Relaxed structures: Fm-3m Au(111) on Pm-3m LaAlO3(110)

11 cells of Au(111) on 4 of LaAlO3(110), with [2-31] along [001]; the film is strained by +3.3% and −3.1% in the plane and −0.2% along its normal. The learned potential PET-MAD placed the film on the substrate, for up to three pairs of terminations. DFT then relaxed up to 6 Å on each side of the interface, with the rest of the substrate held and the rest of the film rigid, and the same atoms of each slab alone.

The interface (Al28Au55La28O84), relaxed in r2SCAN+rVV10:
195
Lattice="7.5497 0 0 0 10.6769 0 0 0 43.2" pbc="T T F"
O 1.888 4.324 6.698
O 5.663 4.324 6.698
O 1.888 9.662 6.698
O 5.663 9.662 6.698
O 0.001 2.528 7.598
O 3.776 2.528 7.598
O 0.001 7.867 7.598
O 3.776 7.867 7.598
La 0.001 5.275 7.663
La 3.776 5.275 7.663
La 0.001 10.613 7.663
La 3.776 10.613 7.663
Al 1.889 2.824 7.772
Al 5.664 2.824 7.772
Al 1.889 8.163 7.772
Al 5.664 8.163 7.772
O 1.889 1.278 8.907
O 5.664 1.278 8.907
O 1.889 6.617 8.907
O 5.664 6.617 8.907
O 1.887 3.895 9.224
O 5.662 3.895 9.224
O 1.887 9.234 9.224
O 5.662 9.234 9.224
O 0 0.019 10.382
Al 1.888 0.003 10.382
O 3.775 0.019 10.382
Al 5.663 0.003 10.382
La 3.773 2.647 10.408
La 7.548 2.647 10.408
Al 1.888 5.342 10.382
Al 5.663 5.342 10.382
O 0 5.357 10.382
O 3.775 5.357 10.382
La 3.773 7.986 10.408
La 7.548 7.986 10.408
O 1.888 1.38 11.676
O 5.663 1.38 11.676
O 1.888 6.718 11.676
O 5.663 6.718 11.676
O 1.89 4.064 11.79
O 5.664 4.064 11.79
O 1.89 9.403 11.79
O 5.664 9.403 11.79
La 0 0 13.058
La 3.775 0 13.058
O 0 2.669 13.058
Al 1.887 2.669 13.058
O 3.775 2.669 13.058
Al 5.662 2.669 13.058
La 0 5.338 13.058
La 3.775 5.338 13.058
O 0 8.008 13.058
Al 1.887 8.008 13.058
O 3.775 8.008 13.058
Al 5.662 8.008 13.058
O 1.887 1.335 14.393
O 5.662 1.335 14.393
O 1.887 4.004 14.393
O 5.662 4.004 14.393
O 1.887 6.673 14.393
O 5.662 6.673 14.393
O 1.887 9.342 14.393
O 5.662 9.342 14.393
O 0 0 15.727
Al 1.887 0 15.727
O 3.775 0 15.727
Al 5.662 0 15.727
La 0 2.669 15.727
La 3.775 2.669 15.727
O 0 5.338 15.727
Al 1.887 5.338 15.727
O 3.775 5.338 15.727
Al 5.662 5.338 15.727
La 0 8.008 15.727
La 3.775 8.008 15.727
O 1.887 1.335 17.062
O 5.662 1.335 17.062
O 1.887 4.004 17.062
O 5.662 4.004 17.062
O 1.887 6.673 17.062
O 5.662 6.673 17.062
O 1.887 9.342 17.062
O 5.662 9.342 17.062
La 0 0 18.396
La 3.775 0 18.396
O 0 2.669 18.396
Al 1.887 2.669 18.396
O 3.775 2.669 18.396
Al 5.662 2.669 18.396
La 0 5.338 18.396
La 3.775 5.338 18.396
O 0 8.008 18.396
Al 1.887 8.008 18.396
O 3.775 8.008 18.396
Al 5.662 8.008 18.396
O 1.88 4.072 19.667
O 5.67 4.066 19.671
O 1.879 9.414 19.663
O 5.671 9.406 19.672
O 1.885 1.397 19.811
O 5.665 1.392 19.805
O 1.883 6.733 19.804
O 5.667 6.727 19.798
La 0 7.998 21.046
O 0 0.037 21.098
O 3.775 0.022 21.07
La 3.777 2.646 21.071
La 0.004 2.656 21.061
Al 1.893 5.33 21.083
Al 5.659 5.33 21.077
O 0.001 5.364 21.096
O 3.776 5.361 21.066
La 3.772 7.991 21.057
Al 1.891 10.674 21.087
Al 5.659 10.676 21.087
O 1.903 3.876 22.24
O 1.891 9.216 22.225
O 5.658 9.235 22.244
O 5.648 3.892 22.252
O 1.914 1.218 22.615
O 5.642 1.231 22.606
O 1.906 6.562 22.588
O 5.642 6.571 22.576
Al 5.658 8.109 23.643
O 0.012 2.574 23.712
Al 1.895 2.785 23.69
Al 5.673 2.78 23.684
O 3.768 7.908 23.747
O 7.544 7.885 23.712
Al 1.879 8.12 23.652
O 3.78 2.588 23.786
La 0.002 5.322 23.797
La 3.794 5.306 23.822
La 7.544 10.656 23.829
La 3.767 10.638 23.862
O 1.891 4.294 24.748
O 5.718 4.228 24.792
O 5.66 9.508 24.787
O 1.845 9.557 24.767
Au 1.304 2.004 26.739
Au 6.151 1.196 26.778
Au 2.009 5.041 26.933
Au 4.757 6.059 26.921
Au 7.478 6.932 26.86
Au 2.654 7.871 26.912
Au 3.446 0.24 27.031
Au 3.989 3.007 26.978
Au 6.751 4.026 26.971
Au 5.426 8.892 26.956
Au 0.677 9.898 27.017
Au 0.934 3.699 29.235
Au 0.27 0.827 29.303
Au 5.752 2.736 29.319
Au 3.71 4.69 29.284
Au 6.452 5.665 29.315
Au 1.653 6.607 29.305
Au 4.429 7.645 29.307
Au 7.169 8.567 29.293
Au 2.361 9.534 29.317
Au 5.114 10.533 29.314
Au 2.983 1.803 29.367
Au 1.994 0.499 31.656
Au 4.739 1.47 31.656
Au 7.484 2.44 31.656
Au 2.68 3.411 31.656
Au 5.425 4.381 31.656
Au 0.621 5.352 31.656
Au 3.366 6.323 31.656
Au 6.112 7.293 31.656
Au 1.307 8.264 31.656
Au 4.053 9.235 31.656
Au 6.798 10.205 31.656
Au 3.611 0.185 34.02
Au 6.357 1.156 34.02
Au 1.552 2.127 34.02
Au 4.298 3.097 34.02
Au 7.043 4.068 34.02
Au 2.239 5.038 34.02
Au 4.984 6.009 34.02
Au 0.18 6.98 34.02
Au 2.925 7.95 34.02
Au 5.67 8.921 34.02
Au 0.866 9.892 34.02
Au 0.427 0.837 36.442
Au 3.173 1.808 36.442
Au 5.918 2.778 36.442
Au 1.114 3.749 36.442
Au 3.859 4.719 36.442
Au 6.604 5.69 36.442
Au 1.8 6.661 36.442
Au 4.545 7.631 36.442
Au 7.291 8.602 36.442
Au 2.486 9.573 36.442
Au 5.232 10.543 36.442

The strained slab of Fm-3m Au(111) alone (Au55), relaxed in r2SCAN+rVV10:
55
Lattice="7.5497 0 0 0 10.6769 0 0 0 23.04" pbc="T T F"
Au 3.344 0.181 6.766
Au 6.089 1.15 6.775
Au 1.286 2.123 6.773
Au 4.029 3.092 6.774
Au 6.776 4.063 6.775
Au 1.972 5.033 6.765
Au 4.715 6.003 6.774
Au 7.462 6.973 6.776
Au 2.657 7.945 6.775
Au 5.402 8.917 6.777
Au 0.6 9.888 6.774
Au 0.228 0.842 9.176
Au 2.973 1.81 9.175
Au 5.718 2.782 9.176
Au 0.915 3.754 9.175
Au 3.658 4.723 9.176
Au 6.404 5.693 9.176
Au 1.6 6.663 9.175
Au 4.345 7.635 9.177
Au 7.092 8.606 9.176
Au 2.288 9.578 9.175
Au 5.031 10.548 9.176
Au 1.914 0.528 11.527
Au 4.659 1.498 11.527
Au 7.404 2.469 11.527
Au 2.6 3.439 11.527
Au 5.345 4.41 11.527
Au 0.541 5.381 11.527
Au 3.286 6.351 11.527
Au 6.032 7.322 11.527
Au 1.227 8.293 11.527
Au 3.973 9.263 11.527
Au 6.718 10.234 11.527
Au 3.531 0.214 13.891
Au 6.277 1.185 13.891
Au 1.472 2.155 13.891
Au 4.218 3.126 13.891
Au 6.963 4.097 13.891
Au 2.159 5.067 13.891
Au 4.904 6.038 13.891
Au 0.1 7.009 13.891
Au 2.845 7.979 13.891
Au 5.59 8.95 13.891
Au 0.786 9.921 13.891
Au 0.347 0.866 16.313
Au 3.093 1.836 16.313
Au 5.838 2.807 16.313
Au 1.034 3.778 16.313
Au 3.779 4.748 16.313
Au 6.524 5.719 16.313
Au 1.72 6.689 16.313
Au 4.465 7.66 16.313
Au 7.211 8.631 16.313
Au 2.406 9.601 16.313
Au 5.152 10.572 16.313
